Relaxed structures: Ta2Nb4Si5

One point defect at a time was put into Ta2Nb4Si5: Si vacancy (next to 5 Nb, 3 Si and 2 Ta); Nb vacancy (16-fold site); Nb-on-Ta antisite. The perfect cell has 44 atoms. Its lattice was held, and the atoms relaxed.

A neutral Si vacancy (next to 5 Nb, 3 Si and 2 Ta) in Ta2Nb4Si5 (C2/c), 44-atom cell, relaxed in r2SCAN:
43
Lattice="7.9001 0 5.2081 7.9001 0 -5.2081 -3.95 8.376 2.6041" pbc="T T T"
Si 7.844 0.038 -3.919
Nb 8.837 2.389 -2.624
Si 6.301 3.591 -2.617
Nb 4.829 6.008 -2.617
Nb 5.912 1.084 -2.51
Si 7.945 0.006 -1.289
Ta 3.936 3.191 -1.31
Ta 7.909 5.193 -1.299
Si 4.627 1.048 -0.008
Nb 1.988 1.065 0.003
Nb 10.01 1.071 0.001
Nb 7.013 2.389 -0.005
Si 1.602 3.584 0.014
Si 9.535 3.58 -0.015
Si 5.556 4.772 0.007
Nb 2.998 5.984 -0.034
Si 0.668 7.342 -0.027
Nb 5.929 7.289 -0.05
Si 8.574 7.33 0.029
Si 7.947 0.009 1.28
Ta 3.95 3.176 1.313
Ta 11.87 3.156 1.296
Ta 0.005 5.198 1.299
Ta 7.907 5.163 1.301
Si 11.189 1.04 2.547
Nb 5.914 1.068 2.5
Nb 8.844 2.414 2.624
Si 6.31 3.561 2.62
Si 2.356 4.769 2.645
Si 10.25 4.856 2.582
Nb 4.876 5.937 2.61
Si -0.683 7.318 2.607
Nb 1.968 7.304 2.597
Si 7.164 7.266 2.594
Nb 9.726 7.452 2.608
Si 3.293 1.023 2.659
Si 7.845 0.043 3.921
Ta 3.988 3.127 3.928
Ta 7.896 5.172 3.908
Nb 6.942 2.417 5.216
Si 5.55 4.785 5.205
Nb 3.01 5.961 5.236
Nb 5.932 7.299 5.255

A neutral Si vacancy (next to 5 Nb, 3 Si and 2 Ta) in Ta2Nb4Si5 (C2/c), 44-atom cell, relaxed in PBEsol:
43
Lattice="7.8553 0 5.1838 7.8553 0 -5.1838 -3.9276 8.3463 2.5919" pbc="T T T"
Si 7.8 0.036 -3.9
Nb 8.784 2.377 -2.609
Si 6.268 3.575 -2.606
Nb 4.804 5.987 -2.604
Nb 5.876 1.083 -2.501
Si 7.901 0.007 -1.282
Ta 3.91 3.182 -1.305
Ta 7.863 5.171 -1.293
Si 4.612 1.049 -0.01
Nb 1.979 1.064 0.002
Nb 9.957 1.071 0
Nb 6.978 2.38 -0.005
Si 1.588 3.568 0.014
Si 9.478 3.565 -0.013
Si 5.522 4.756 0.007
Nb 2.987 5.964 -0.032
Si 0.675 7.31 -0.019
Nb 5.895 7.259 -0.049
Si 8.535 7.298 0.021
Si 7.904 0.01 1.274
Ta 11.803 3.144 1.29
Ta 3.927 3.163 1.308
Ta 7.861 5.147 1.295
Ta 0.005 5.178 1.294
Si 11.115 1.039 2.541
Nb 5.879 1.066 2.489
Si 3.264 1.02 2.638
Nb 8.791 2.403 2.61
Si 6.278 3.547 2.609
Si 2.346 4.751 2.635
Si 10.196 4.853 2.569
Nb 4.841 5.919 2.598
Si 7.114 7.24 2.582
Si -0.686 7.288 2.595
Nb 1.957 7.274 2.586
Nb 9.662 7.445 2.594
Si 7.802 0.042 3.901
Ta 3.968 3.109 3.912
Ta 7.852 5.156 3.89
Nb 6.903 2.403 5.19
Si 5.518 4.766 5.18
Nb 2.999 5.944 5.21
Nb 5.9 7.268 5.231

A neutral Nb vacancy (16-fold site) in Ta2Nb4Si5 (C2/c), 44-atom cell, relaxed in r2SCAN:
43
Lattice="7.9001 0 5.2081 7.9001 0 -5.2081 -3.95 8.376 2.6041" pbc="T T T"
Nb 5.876 1.092 -2.599
Nb 8.848 2.431 -2.609
Si 6.305 3.59 -2.617
Nb 4.876 5.968 -2.616
Ta 3.976 3.177 -1.302
Ta 7.895 5.201 -1.311
Si 3.939 8.374 -1.282
Si 4.637 1.05 -0.007
Si 12.53 1.044 0.014
Nb 1.989 1.082 0.025
Nb 9.885 1.069 -0.022
Nb 7.001 2.386 0.019
Si 1.611 3.583 0.026
Si 9.506 3.573 -0.045
Si 5.558 4.788 -0.012
Nb 3.024 5.988 -0.001
Nb 5.952 7.305 0.003
Si 8.595 7.305 0.007
Si 0.658 7.354 -0.006
Si 7.902 0.007 1.31
Ta 3.96 3.194 1.31
Ta 11.873 3.177 1.298
Ta 0.009 5.203 1.307
Ta 7.904 5.2 1.305
Si 3.935 8.369 1.28
Si 3.277 1.053 2.607
Nb 5.882 1.051 2.602
Si 10.992 1.142 2.603
Si 6.361 3.548 2.612
Si 2.345 4.786 2.611
Si 10.237 4.757 2.608
Nb 4.864 5.954 2.62
Si -0.687 7.334 2.601
Nb 1.948 7.288 2.602
Si 7.214 7.322 2.598
Nb 9.863 7.299 2.609
Si 7.906 0.015 3.903
Ta 3.96 3.191 3.898
Ta 7.909 5.211 3.906
Nb 7.004 2.379 5.187
Si 5.569 4.774 5.22
Nb 3.029 5.952 5.217
Nb 5.954 7.286 5.206

A neutral Nb vacancy (16-fold site) in Ta2Nb4Si5 (C2/c), 44-atom cell, relaxed in PBEsol:
43
Lattice="7.8553 0 5.1838 7.8553 0 -5.1838 -3.9276 8.3463 2.5919" pbc="T T T"
Si 7.842 0 -3.869
Nb 5.839 1.092 -2.586
Nb 8.792 2.419 -2.596
Si 6.274 3.575 -2.603
Nb 4.842 5.951 -2.603
Ta 3.957 3.167 -1.296
Ta 7.853 5.178 -1.304
Si 4.618 1.049 -0.01
Si 12.468 1.044 0.016
Nb 1.979 1.079 0.026
Nb 9.83 1.067 -0.023
Nb 6.963 2.373 0.02
Si 1.602 3.569 0.019
Si 9.453 3.56 -0.035
Si 5.526 4.773 -0.008
Nb 3.01 5.969 -0.001
Si 0.663 7.325 -0.004
Nb 5.919 7.275 0.002
Si 8.555 7.274 0.004
Si 7.859 0.007 1.305
Ta 3.939 3.182 1.304
Ta 11.809 3.167 1.293
Ta 0.01 5.182 1.299
Ta 7.859 5.181 1.298
Si 3.912 8.341 1.275
Nb 5.846 1.048 2.59
Si 3.247 1.054 2.595
Si 10.899 1.151 2.591
Si 6.327 3.532 2.6
Si 10.181 4.739 2.594
Si 2.336 4.771 2.597
Nb 4.835 5.938 2.606
Si -0.692 7.301 2.59
Nb 1.936 7.26 2.591
Si 7.164 7.293 2.587
Nb 9.805 7.268 2.595
Si 7.862 0.016 3.883
Ta 3.939 3.18 3.88
Ta 7.865 5.192 3.888
Nb 6.965 2.367 5.163
Si 5.537 4.758 5.192
Nb 3.018 5.936 5.192
Nb 5.924 7.256 5.182

A neutral Nb-on-Ta antisite in Ta2Nb4Si5 (C2/c), 44-atom cell, relaxed in r2SCAN:
44
Lattice="7.9001 0 5.2081 7.9001 0 -5.2081 -3.95 8.376 2.6041" pbc="T T T"
Nb 5.901 1.069 -2.605
Nb 8.839 2.426 -2.604
Si 6.3 3.582 -2.604
Nb 4.887 5.951 -2.605
Si 7.9 0.003 -1.302
Ta 3.949 3.186 -1.302
Ta 7.9 5.192 -1.302
Si 3.95 8.374 -1.302
Nb 1.999 1.069 0.003
Si 4.629 1.051 -0.001
Nb 9.899 1.069 0.001
Si 12.528 1.051 -0.001
Nb 6.961 2.426 0
Si 1.601 3.581 0.003
Si 9.5 3.582 0
Si 5.551 4.795 0.001
Nb 3.015 5.952 0.004
Si 0.678 7.326 0
Nb 5.949 7.308 0.001
Si 8.579 7.325 0.001
Ta 3.95 3.184 1.302
Ta 11.85 3.184 1.302
Ta -0.001 5.191 1.298
Ta 7.901 5.191 1.306
Si 3.272 1.051 2.605
Nb 5.901 1.069 2.602
Si 11.172 1.051 2.605
Nb 8.838 2.419 2.598
Si 6.299 3.581 2.601
Si 2.349 4.795 2.603
Si 10.251 4.795 2.6
Nb 4.885 5.952 2.6
Si -0.679 7.325 2.603
Nb 1.952 7.308 2.603
Si 7.222 7.326 2.604
Nb 9.853 7.31 2.598
Si 7.9 0.003 3.906
Ta 3.951 3.186 3.906
Nb 7.9 5.19 3.906
Si 3.95 8.374 3.906
Nb 6.962 2.419 5.215
Si 5.549 4.795 5.212
Nb 3.013 5.951 5.209
Nb 5.947 7.31 5.215

A neutral Nb-on-Ta antisite in Ta2Nb4Si5 (C2/c), 44-atom cell, relaxed in PBEsol:
44
Lattice="7.8553 0 5.1838 7.8553 0 -5.1838 -3.9276 8.3463 2.5919" pbc="T T T"
Nb 5.867 1.068 -2.593
Nb 8.783 2.411 -2.591
Si 6.266 3.567 -2.592
Nb 4.853 5.935 -2.593
Si 7.855 0.002 -1.296
Ta 3.927 3.175 -1.296
Ta 7.855 5.173 -1.296
Si 3.927 8.344 -1.296
Nb 1.988 1.068 0.002
Si 4.612 1.051 -0.001
Nb 9.844 1.068 0.001
Si 12.466 1.052 0
Nb 6.927 2.411 -0.001
Si 1.589 3.567 0
Si 9.444 3.567 0
Si 5.518 4.779 0.001
Nb 3.003 5.936 0.004
Si 0.684 7.295 -0.003
Nb 5.916 7.279 0
Si 8.54 7.294 0.002
Ta 3.928 3.174 1.296
Ta 11.783 3.174 1.296
Ta -0.001 5.172 1.291
Ta 7.856 5.172 1.301
Si 3.243 1.051 2.593
Nb 5.867 1.068 2.59
Si 11.099 1.052 2.592
Nb 8.783 2.405 2.586
Si 6.266 3.567 2.592
Si 2.337 4.779 2.591
Si 10.194 4.78 2.591
Nb 4.852 5.936 2.588
Si -0.685 7.294 2.59
Nb 1.939 7.279 2.592
Si 7.171 7.295 2.595
Nb 9.796 7.281 2.586
Si 7.855 0.003 3.888
Ta 3.928 3.175 3.888
Nb 7.855 5.172 3.888
Si 3.928 8.344 3.888
Nb 6.928 2.405 5.19
Si 5.517 4.78 5.185
Nb 3.002 5.935 5.185
Nb 5.914 7.281 5.19
